Relaxed structures from a DFT study of SiH3 adsorbed on Si-terminated C54-TiSi2(111) precovered with 8.8 Si per nm²

They can include metastable forms and reference structures, such as a clean host or a free molecule. Learned potentials proposed many of the starting structures, and made any amorphous part.

A slab (H3Si61Ti24), relaxed in rev-vdW-DF2 with the first 30 atoms held:
88
Lattice="11.8869 0 0 -3.2621 11.4608 0 0 0 25" pbc="T T F"
Si 0.07 2.651 6
Si 6.014 2.651 6
Si 2.945 6.471 6
Si 8.889 6.471 6
Si -0.123 10.292 6
Si 5.82 10.292 6
Si 3.042 1.896 6.934
Si 8.986 1.896 6.934
Si -0.026 5.716 6.934
Si 5.917 5.716 6.934
Si 2.849 9.536 6.934
Si 8.792 9.536 6.934
Ti 5.072 0.384 7.256
Ti 11.016 0.384 7.256
Ti 2.004 4.204 7.256
Ti 7.947 4.204 7.256
Ti -1.065 8.024 7.256
Ti 4.879 8.024 7.256
Ti -0.968 3.448 8.19
Ti 4.975 3.448 8.19
Ti 1.907 7.269 8.19
Ti 7.85 7.269 8.19
Ti -1.162 11.089 8.19
Ti 4.782 11.089 8.19
Si 1.062 1.936 8.512
Si 7.005 1.936 8.512
Si 3.937 5.757 8.512
Si 9.88 5.757 8.512
Si 0.868 9.577 8.512
Si 6.812 9.577 8.512
Si 4.016 1.183 9.425
Si 9.96 1.182 9.427
Si 0.949 5.004 9.427
Si 6.893 5.001 9.432
Si -2.122 8.828 9.427
Si 3.821 8.826 9.427
Si 2.911 3.441 9.699
Si 8.861 3.439 9.704
Si -0.154 7.257 9.699
Si 5.783 7.264 9.691
Si 2.721 11.082 9.699
Si 8.664 11.083 9.703
Si 5.905 2.647 10.681
Si -0.04 2.652 10.687
Si 2.833 6.474 10.682
Si 8.786 6.475 10.713
Si -0.232 10.298 10.678
Si 5.71 10.297 10.682
Ti 2.023 1.16 10.986
Ti 7.97 1.163 10.989
Ti -1.044 4.971 10.987
Ti 4.89 4.967 10.98
Ti 1.829 8.8 10.989
Ti 7.778 8.8 11.001
Ti 4.93 0.378 11.923
Ti 10.877 0.386 11.935
Ti 1.871 4.21 11.936
Ti -1.188 8.04 11.922
Ti 4.726 8.036 11.926
Ti 7.8 4.202 11.954
Si 6.742 6.572 12.12
Si 3.924 2.727 12.161
Si 9.87 2.744 12.185
Si 0.855 6.563 12.18
Si -2.207 10.395 12.174
Si 3.728 10.39 12.177
Si 0.964 1.882 13.199
Si 6.903 1.879 13.198
Si 3.855 5.745 13.199
Si 9.925 5.798 13.226
Si 0.767 9.543 13.196
Si 6.695 9.533 13.187
Si 5.692 4.2 13.511
Si 8.648 8.11 13.547
Si 2.876 0.428 13.561
Si 8.814 0.419 13.565
Si -0.19 4.211 13.566
Si 2.668 8.067 13.572
Si 7.746 5.764 14.174
Si 4.81 1.95 14.346
Si 1.751 5.777 14.344
Si 4.606 9.606 14.349
Si 10.761 1.953 14.359
Si -1.325 9.614 14.351
Si 7.41 5.883 16.488
H 6.2 6.727 16.715
H 7.186 4.511 17.03
H 8.602 6.509 17.132

A slab (H3Si61Ti24), relaxed in rev-vdW-DF2 with the first 30 atoms held:
88
Lattice="11.8869 0 0 -3.2621 11.4608 0 0 0 25" pbc="T T F"
Si 0.07 2.651 6
Si 6.014 2.651 6
Si 2.945 6.471 6
Si 8.889 6.471 6
Si -0.123 10.292 6
Si 5.82 10.292 6
Si 3.042 1.896 6.934
Si 8.986 1.896 6.934
Si -0.026 5.716 6.934
Si 5.917 5.716 6.934
Si 2.849 9.536 6.934
Si 8.792 9.536 6.934
Ti 5.072 0.384 7.256
Ti 11.016 0.384 7.256
Ti 2.004 4.204 7.256
Ti 7.947 4.204 7.256
Ti -1.065 8.024 7.256
Ti 4.879 8.024 7.256
Ti -0.968 3.448 8.19
Ti 4.975 3.448 8.19
Ti 1.907 7.269 8.19
Ti 7.85 7.269 8.19
Ti -1.162 11.089 8.19
Ti 4.782 11.089 8.19
Si 1.062 1.936 8.512
Si 7.005 1.936 8.512
Si 3.937 5.757 8.512
Si 9.88 5.757 8.512
Si 0.868 9.577 8.512
Si 6.812 9.577 8.512
Si 4.018 1.181 9.432
Si 9.961 1.183 9.427
Si 0.946 5.006 9.427
Si 6.89 5.008 9.427
Si -2.122 8.823 9.425
Si 3.823 8.822 9.427
Si 2.908 3.444 9.691
Si 8.858 3.437 9.699
Si -0.154 7.261 9.699
Si 5.789 7.262 9.703
Si 2.724 11.08 9.704
Si 8.661 11.082 9.699
Si -0.042 2.653 10.682
Si 5.911 2.654 10.713
Si 2.836 6.476 10.682
Si 8.78 6.478 10.678
Si -0.232 10.288 10.681
Si 5.71 10.292 10.687
Ti 2.015 1.147 10.98
Ti 7.968 1.151 10.987
Ti -1.046 4.979 10.989
Ti 4.903 4.979 11.001
Ti 1.832 8.803 10.989
Ti 7.773 8.8 10.986
Ti 10.883 0.39 11.936
Ti 1.851 4.216 11.926
Ti 7.824 4.22 11.922
Ti -1.207 8.018 11.924
Ti 4.74 8.026 11.935
Ti 4.925 0.382 11.954
Si 3.866 2.752 12.12
Si 9.867 2.743 12.18
Si 0.853 6.569 12.177
Si 6.805 6.575 12.173
Si -2.212 10.368 12.161
Si 3.733 10.384 12.185
Si 0.981 1.924 13.199
Si 7.051 1.978 13.225
Si 3.819 5.712 13.188
Si 9.779 5.723 13.196
Si 0.766 9.52 13.198
Si 6.714 9.523 13.199
Si 2.817 0.379 13.511
Si 5.772 4.289 13.548
Si 8.822 0.391 13.566
Si -0.207 4.247 13.573
Si 2.677 8.06 13.565
Si 8.626 8.069 13.561
Si 4.873 1.944 14.174
Si 10.763 1.957 14.344
Si 1.731 5.785 14.349
Si -1.327 9.591 14.346
Si 7.687 5.794 14.351
Si 4.623 9.594 14.358
Si 4.546 2.04 16.49
H 3.323 2.86 16.732
H 4.35 0.658 17.02
H 5.731 2.68 17.132
